Relaxed structures: I4/mmm In(101) on Fd-3m Ge(100)

5 cells of In(101) on 3 of Ge(100), with [1-3-1] along [001]; the film is strained by +2.2% and −1.4% in the plane and −0.4% along its normal. The learned potential PET-MAD placed the film on the substrate, for up to three pairs of terminations. DFT then relaxed up to 6 Å on each side of the interface, with the rest of the substrate held and the rest of the film rigid, and the same atoms of each slab alone.

The strained slab of I4/mmm In(101) alone (In25), relaxed in r2SCAN+rVV10:
25
Lattice="4.0008 4.0008 0 -8.0016 4.0008 0 0 0 24" pbc="T T F"
In -3.16 2.083 6.622
In 0.04 2.884 6.621
In 3.242 3.684 6.621
In -5.56 4.484 6.62
In -2.36 5.283 6.62
In 0.664 1.135 9.311
In -4.938 2.735 9.311
In -1.737 3.536 9.311
In 1.464 4.335 9.311
In -4.137 5.936 9.311
In -1.268 1.734 11.988
In 1.933 2.534 11.988
In -3.669 4.134 11.988
In -0.468 4.934 11.988
In -2.868 7.335 11.988
In -3.15 2.291 14.604
In 0.051 3.091 14.604
In 3.252 3.891 14.604
In -5.55 4.691 14.604
In -2.349 5.492 14.604
In 0.59 1.251 17.301
In -5.011 2.852 17.301
In -1.81 3.652 17.301
In 1.39 4.452 17.301
In -4.211 6.052 17.301
